Relaxed crystal structures

AgCuHgGeS4 (I-4), relaxed in r2SCAN:
{"group": "I-4", "cell": {"a": 5.632, "c": 10.804}, "sites": [["Ag", "2a", 0, 0, 0], ["Cu", "2b", 0, 0, 0.5], ["Hg", "2c", 0, 0.5, 0.25], ["Ge", "2d", 0, 0.5, 0.75], ["S", "8g", 0.2051, 0.2579, 0.6237]]}
